Relaxed structures: P-3m1 TiS2(0001) on Pbcm CaNb2O4(010)

6 cells of TiS2(0001) on 2 of CaNb2O4(010), with [1-100] along [001]; the film is strained by −1.3% and −1.4% in the plane and +1.7% along its normal. The learned potential PET-MAD placed the film on the substrate, for up to three pairs of terminations. DFT then relaxed up to 6 Å on each side of the interface, with the rest of the substrate held and the rest of the film rigid, and the same atoms of each slab alone.

The interface (16 Ca, 32 Nb, 64 O, 48 S and 24 Ti atoms), relaxed in r2SCAN+rVV10:
184
Lattice="0 5.8308 0 -10.097 0 0 0 0 60.48" pbc="T T F"
Ca -9.211 4.374 7.416
Ca -4.162 4.374 7.416
O -10.051 0.006 8.776
O -5.003 0.006 8.776
O -7.547 1.453 8.845
O -2.498 1.453 8.845
O -10.049 2.904 8.775
O -5 2.904 8.775
O -7.516 4.37 8.76
O -2.467 4.37 8.76
Nb -8.359 0.007 10.096
Nb -3.31 0.007 10.096
Nb -5.87 1.455 10.064
Nb -0.821 1.455 10.064
Nb -8.358 2.902 10.095
Nb -3.309 2.902 10.095
Nb -5.856 4.37 10.056
Nb -0.808 4.37 10.056
O -7.506 1.455 11.387
O -2.458 1.455 11.387
O -10.072 2.923 11.406
O -5.024 2.923 11.406
O -7.525 4.371 11.365
O -2.476 4.371 11.365
O -10.074 5.822 11.407
O -5.026 5.822 11.407
Ca -9.131 1.458 12.994
Ca -4.082 1.458 12.994
Ca -6.015 4.373 13.079
Ca -0.966 4.373 13.079
O -5.087 0.027 14.673
O -0.039 0.027 14.673
O -7.64 1.458 14.74
O -2.592 1.458 14.74
O -5.087 2.888 14.673
O -0.039 2.888 14.673
O -7.61 4.373 14.698
O -2.561 4.373 14.698
Nb -6.786 0 16.006
Nb -1.738 0 16.006
Nb -6.786 2.915 16.006
Nb -1.738 2.915 16.006
Nb -9.293 4.373 15.962
Nb -4.245 4.373 15.962
Nb -9.293 1.458 16.051
Nb -4.245 1.458 16.051
O -7.61 1.458 17.315
O -2.561 1.458 17.315
O -5.087 2.942 17.34
O -0.039 2.942 17.34
O -7.64 4.373 17.273
O -2.592 4.373 17.273
O -5.087 5.804 17.34
O -0.039 5.804 17.34
Ca -6.015 1.458 18.933
Ca -0.966 1.458 18.933
Ca -9.131 4.373 19.019
Ca -4.082 4.373 19.019
O -10.058 0.027 20.613
O -5.01 0.027 20.613
O -10.058 2.888 20.613
O -5.01 2.888 20.613
O -7.536 4.373 20.637
O -2.487 4.373 20.637
O -7.505 1.458 20.68
O -2.457 1.458 20.68
Nb -8.359 0 21.946
Nb -3.311 0 21.946
Nb -8.359 2.915 21.946
Nb -3.311 2.915 21.946
Nb -5.852 4.373 21.902
Nb -0.804 4.373 21.902
Nb -5.852 1.458 21.991
Nb -0.804 1.458 21.991
O -7.505 4.373 23.212
O -2.457 4.373 23.212
O -7.536 1.458 23.255
O -2.487 1.458 23.255
O -10.058 2.942 23.28
O -5.01 2.942 23.28
O -10.058 5.804 23.28
O -5.01 5.804 23.28
Ca -9.131 1.458 24.873
Ca -4.082 1.458 24.873
Ca -6.015 4.373 24.959
Ca -0.966 4.373 24.959
O -5.088 0.024 26.545
O -0.033 0.008 26.535
O -5.083 2.908 26.537
O -0.039 2.892 26.542
O -7.643 1.455 26.598
O -2.597 1.461 26.597
O -7.633 4.377 26.561
O -2.587 4.37 26.56
Nb -6.796 2.928 27.84
Nb -1.748 5.819 27.837
Nb -9.295 1.452 27.895
Nb -4.247 1.464 27.897
Nb -1.746 2.92 27.857
Nb -9.292 4.36 27.881
Nb -4.244 4.386 27.883
Nb -6.794 5.827 27.86
O -5.132 0.048 29.135
O -2.548 1.449 29.131
O -7.596 1.467 29.134
O -5.123 2.921 29.115
O -0.084 2.87 29.132
O -7.615 4.368 29.063
O -2.565 4.379 29.061
O -0.073 5.824 29.111
Ca -0.924 1.289 30.718
Ca -5.975 1.634 30.738
S -9.335 0.012 32.814
S -2.595 0.012 32.813
S -7.654 2.902 32.807
S -4.276 2.902 32.807
S -0.917 2.97 32.864
S -5.966 5.765 32.863
Ti -7.659 0.969 34.295
Ti -4.274 0.969 34.294
Ti -0.918 0.987 34.328
Ti -5.966 3.84 34.307
Ti -9.319 3.907 34.297
Ti -2.614 3.905 34.298
S -5.965 1.919 35.706
S -9.324 1.952 35.705
S -2.607 1.951 35.705
S -7.643 4.85 35.699
S -4.287 4.851 35.698
S -0.917 4.858 35.7
S -7.651 2.908 38.618
S -4.285 2.908 38.618
S -0.92 2.908 38.618
S -9.334 5.823 38.618
S -5.968 5.823 38.618
S -2.603 5.823 38.618
Ti -7.651 0.965 40.046
Ti -4.285 0.965 40.046
Ti -0.92 0.965 40.046
Ti -9.334 3.88 40.046
Ti -5.968 3.88 40.046
Ti -2.603 3.88 40.046
S -9.334 1.937 41.473
S -5.968 1.937 41.473
S -2.603 1.937 41.473
S -7.651 4.852 41.473
S -4.285 4.852 41.473
S -0.92 4.852 41.473
S -7.651 2.908 44.439
S -4.285 2.908 44.439
S -0.92 2.908 44.439
S -9.334 5.823 44.439
S -5.968 5.823 44.439
S -2.603 5.823 44.439
Ti -7.651 0.965 45.866
Ti -4.285 0.965 45.866
Ti -0.92 0.965 45.866
Ti -9.334 3.88 45.866
Ti -5.968 3.88 45.866
Ti -2.603 3.88 45.866
S -9.334 1.937 47.293
S -5.968 1.937 47.293
S -2.603 1.937 47.293
S -7.651 4.852 47.293
S -4.285 4.852 47.293
S -0.92 4.852 47.293
S -7.651 2.901 50.227
S -4.286 2.901 50.227
S -0.92 2.901 50.227
S -9.334 5.816 50.227
S -5.968 5.816 50.227
S -2.603 5.816 50.227
Ti -7.654 0.95 51.65
Ti -4.288 0.95 51.65
Ti -0.923 0.95 51.65
Ti -9.337 3.865 51.65
Ti -5.971 3.865 51.65
Ti -2.606 3.865 51.65
S -9.334 1.928 53.081
S -5.969 1.928 53.081
S -2.603 1.928 53.081
S -7.651 4.844 53.081
S -4.286 4.844 53.081
S -0.92 4.844 53.081

The strained slab of P-3m1 TiS2(0001) alone (48 S and 24 Ti atoms), relaxed in r2SCAN+rVV10:
72
Lattice="0 5.8308 0 -10.097 0 0 0 0 33.6" pbc="T T F"
S -7.653 2.904 6.677
S -4.287 2.903 6.676
S -0.921 2.904 6.676
S -9.336 5.82 6.677
S -5.971 5.82 6.677
S -2.605 5.82 6.677
Ti -7.646 0.962 8.109
Ti -4.281 0.96 8.109
Ti -0.915 0.963 8.109
Ti -9.335 3.879 8.107
Ti -5.969 3.877 8.107
Ti -2.603 3.878 8.105
S -9.336 1.933 9.53
S -5.971 1.933 9.53
S -2.605 1.933 9.53
S -7.652 4.848 9.53
S -4.287 4.848 9.53
S -0.921 4.848 9.53
S -7.648 2.908 12.461
S -4.282 2.908 12.461
S -0.917 2.908 12.461
S -9.331 5.823 12.461
S -5.965 5.823 12.461
S -2.599 5.823 12.461
Ti -7.648 0.964 13.888
Ti -4.282 0.964 13.888
Ti -0.917 0.964 13.888
Ti -9.331 3.88 13.888
Ti -5.965 3.88 13.888
Ti -2.6 3.88 13.888
S -9.331 1.936 15.316
S -5.965 1.936 15.316
S -2.6 1.936 15.316
S -7.648 4.851 15.316
S -4.282 4.851 15.316
S -0.917 4.851 15.316
S -7.648 2.908 18.281
S -4.282 2.908 18.281
S -0.917 2.908 18.281
S -9.331 5.823 18.281
S -5.965 5.823 18.281
S -2.599 5.823 18.281
Ti -7.648 0.964 19.708
Ti -4.282 0.964 19.708
Ti -0.917 0.964 19.708
Ti -9.331 3.88 19.708
Ti -5.965 3.88 19.708
Ti -2.6 3.88 19.708
S -9.331 1.936 21.136
S -5.965 1.936 21.136
S -2.6 1.936 21.136
S -7.648 4.851 21.136
S -4.282 4.851 21.136
S -0.917 4.851 21.136
S -7.648 2.9 24.07
S -4.283 2.9 24.07
S -0.917 2.9 24.07
S -9.331 5.816 24.07
S -5.965 5.816 24.07
S -2.6 5.816 24.07
Ti -7.651 0.95 25.492
Ti -4.285 0.95 25.492
Ti -0.92 0.95 25.492
Ti -9.334 3.865 25.492
Ti -5.968 3.865 25.492
Ti -2.603 3.865 25.492
S -9.331 1.928 26.924
S -5.966 1.928 26.924
S -2.6 1.928 26.924
S -7.648 4.843 26.924
S -4.283 4.843 26.924
S -0.917 4.843 26.924

The interface (16 Ca, 32 Nb, 64 O, 48 S and 24 Ti atoms), relaxed in r2SCAN+rVV10:
184
Lattice="0 5.8308 0 -10.097 0 0 0 0 60.48" pbc="T T F"
Ca -5.861 1.464 7.334
Ca -0.813 1.464 7.334
O -10.082 0.055 8.847
O -5.033 0.055 8.847
O -7.5 1.456 8.84
O -2.452 1.456 8.84
O -7.522 4.369 8.839
O -2.473 4.369 8.839
O -10.079 2.857 8.85
O -5.031 2.857 8.85
Nb -8.366 2.927 10.098
Nb -3.318 2.927 10.098
Nb -5.858 4.371 10.064
Nb -0.809 4.371 10.064
Nb -8.366 5.815 10.097
Nb -3.317 5.815 10.097
Nb -5.865 1.456 10.222
Nb -0.817 1.456 10.222
O -7.565 1.456 11.424
O -2.516 1.456 11.424
O -7.514 4.372 11.371
O -2.466 4.372 11.371
O -10.054 2.955 11.465
O -5.005 2.955 11.465
O -10.053 5.791 11.464
O -5.004 5.791 11.464
Ca -9.131 1.458 13.041
Ca -4.082 1.458 13.041
Ca -6.015 4.373 13.127
Ca -0.966 4.373 13.127
O -5.087 0.027 14.721
O -0.039 0.027 14.721
O -5.087 2.888 14.721
O -0.039 2.888 14.721
O -7.61 4.373 14.745
O -2.561 4.373 14.745
O -7.64 1.458 14.788
O -2.592 1.458 14.788
Nb -9.293 4.373 16.01
Nb -4.245 4.373 16.01
Nb -6.786 0 16.054
Nb -1.738 0 16.054
Nb -9.293 1.458 16.099
Nb -4.245 1.458 16.099
Nb -6.786 2.915 16.054
Nb -1.738 2.915 16.054
O -7.64 4.373 17.32
O -2.592 4.373 17.32
O -7.61 1.458 17.363
O -2.561 1.458 17.363
O -5.087 2.942 17.388
O -0.039 2.942 17.388
O -5.087 5.804 17.388
O -0.039 5.804 17.388
Ca -6.015 1.458 18.981
Ca -0.966 1.458 18.981
Ca -9.131 4.373 19.067
Ca -4.082 4.373 19.067
O -10.058 0.027 20.66
O -5.01 0.027 20.66
O -7.505 1.458 20.728
O -2.457 1.458 20.728
O -10.058 2.888 20.66
O -5.01 2.888 20.66
O -7.536 4.373 20.685
O -2.487 4.373 20.685
Nb -5.852 4.373 21.949
Nb -0.804 4.373 21.949
Nb -8.359 0 21.994
Nb -3.311 0 21.994
Nb -5.852 1.458 22.038
Nb -0.804 1.458 22.038
Nb -8.359 2.915 21.994
Nb -3.311 2.915 21.994
O -7.536 1.458 23.303
O -2.487 1.458 23.303
O -10.058 2.942 23.327
O -5.01 2.942 23.327
O -7.505 4.373 23.26
O -2.457 4.373 23.26
O -10.058 5.804 23.327
O -5.01 5.804 23.327
Ca -9.131 1.458 24.921
Ca -4.082 1.458 24.921
Ca -6.015 4.373 25.007
Ca -0.966 4.373 25.007
O -5.091 0.044 26.577
O -0.04 0.03 26.576
O -5.087 2.892 26.58
O -0.043 2.876 26.575
O -7.575 4.375 26.621
O -2.528 4.377 26.624
O -7.643 1.461 26.662
O -2.596 1.461 26.664
Nb -9.266 4.37 27.824
Nb -4.218 4.381 27.83
Nb -6.783 0.026 27.935
Nb -1.727 0.02 27.94
Nb -6.776 2.901 27.94
Nb -1.735 2.896 27.937
Nb -9.294 1.448 27.97
Nb -4.247 1.475 27.973
O -0.023 2.966 29.147
O -5.073 5.788 29.15
O -7.615 1.465 29.159
O -2.565 1.455 29.161
O -5.059 3.012 29.161
O -7.654 4.371 29.157
O -2.604 4.384 29.162
O -0.01 5.741 29.158
Ca -9.23 4.169 30.826
Ca -4.165 4.63 30.85
S -5.85 0.019 32.885
S -2.466 0.016 32.883
S -9.206 0.078 32.934
S -4.156 2.881 32.932
S -7.527 2.954 32.889
S -0.791 2.951 32.895
Ti -7.512 1.018 34.376
Ti -4.158 0.958 34.383
Ti -0.802 1.016 34.377
Ti -9.204 3.93 34.407
Ti -5.849 3.913 34.37
Ti -2.466 3.912 34.374
S -9.205 1.972 35.779
S -5.835 1.966 35.775
S -2.479 1.964 35.776
S -7.515 4.895 35.782
S -4.158 4.867 35.782
S -0.798 4.894 35.783
S -9.2 0.023 38.691
S -5.835 0.023 38.691
S -2.469 0.023 38.691
S -7.517 2.938 38.691
S -4.152 2.938 38.691
S -0.786 2.938 38.691
Ti -7.517 0.995 40.118
Ti -4.152 0.995 40.118
Ti -0.786 0.995 40.118
Ti -9.2 3.911 40.118
Ti -5.835 3.911 40.118
Ti -2.469 3.911 40.118
S -9.2 1.967 41.546
S -5.835 1.967 41.546
S -2.469 1.967 41.546
S -7.518 4.883 41.546
S -4.152 4.883 41.546
S -0.786 4.883 41.546
S -9.2 0.023 44.511
S -5.835 0.023 44.511
S -2.469 0.023 44.511
S -7.517 2.938 44.511
S -4.152 2.938 44.511
S -0.786 2.938 44.511
Ti -7.517 0.995 45.938
Ti -4.152 0.995 45.938
Ti -0.786 0.995 45.938
Ti -9.2 3.911 45.938
Ti -5.835 3.911 45.938
Ti -2.469 3.911 45.938
S -9.2 1.967 47.366
S -5.835 1.967 47.366
S -2.469 1.967 47.366
S -7.518 4.883 47.366
S -4.152 4.883 47.366
S -0.786 4.883 47.366
S -9.2 0.016 50.3
S -5.835 0.016 50.3
S -2.469 0.016 50.3
S -7.518 2.931 50.3
S -4.152 2.931 50.3
S -0.786 2.931 50.3
Ti -7.521 0.981 51.722
Ti -4.155 0.981 51.722
Ti -0.789 0.981 51.722
Ti -9.203 3.896 51.722
Ti -5.838 3.896 51.722
Ti -2.472 3.896 51.722
S -9.201 1.959 53.154
S -5.835 1.959 53.154
S -2.469 1.959 53.154
S -7.518 4.874 53.154
S -4.152 4.874 53.154
S -0.786 4.874 53.154
